Relaxed crystal structures

Li5BiS4 (Immm), relaxed in HSE06:
{"group": "Immm", "cell": {"a": 3.924, "b": 7.187, "c": 13.43}, "sites": [["Li", "2a", 0, 0, 0], ["Li", "8l", 0, 0.2098, 0.3216], ["Bi", "2d", 0.5, 0, 0.5], ["S", "4h", 0, 0.2734, 0.5], ["S", "4j", 0.5, 0, 0.2874]]}

Li5BiS4 (P2/m), relaxed in HSE06:
{"group": "P2/m", "cell": {"a": 6.882, "b": 4.01, "c": 6.501, "beta": 90.63}, "sites": [["Bi", "1a", 0, 0, 0], ["Li", "1e", 0.5, 0.5, 0], ["Li", "2m", 0.3426, 0, 0.6328], ["Li", "2n", 0.8236, 0.5, 0.6272], ["S", "2m", 0.3297, 0, 0.253], ["S", "2n", 0.8317, 0.5, 0.2462]]}

Ba5OS4 (I4), relaxed in HSE06:
{"group": "I4", "cell": {"a": 9.833, "c": 6.377}, "sites": [["Ba", "2a", 0, 0, 0], ["Ba", "8c", 0.0903, 0.2802, 0.449], ["O", "2a", 0, 0, 0.3923], ["S", "8c", 0.096, 0.2998, 0.9454]]}

Ba5OS4 (R-3m), relaxed in HSE06:
{"group": "R-3m", "cell": {"a": 4.391, "c": 54.269}, "sites": [["O", "3a", 0, 0, 0], ["Ba", "3b", 0, 0, 0.5], ["Ba", "6c", 0, 0, 0.0966], ["Ba", "6c", 0, 0, 0.3066], ["S", "6c", 0, 0, 0.2017], ["S", "6c", 0, 0, 0.395]]}

Cd5SeS4 (R3m), relaxed in HSE06:
{"group": "R3m", "cell": {"a": 4.198, "c": 51.461}, "sites": [["Cd", "3a", 0, 0, 0], ["Cd", "3a", 0, 0, 0.1967], ["Cd", "3a", 0, 0, 0.3988], ["Cd", "3a", 0, 0, 0.5956], ["Cd", "3a", 0, 0, 0.7977], ["Se", "3a", 0, 0, 0.6472], ["S", "3a", 0, 0, 0.0494], ["S", "3a", 0, 0, 0.2462], ["S", "3a", 0, 0, 0.4484], ["S", "3a", 0, 0, 0.8473]]}
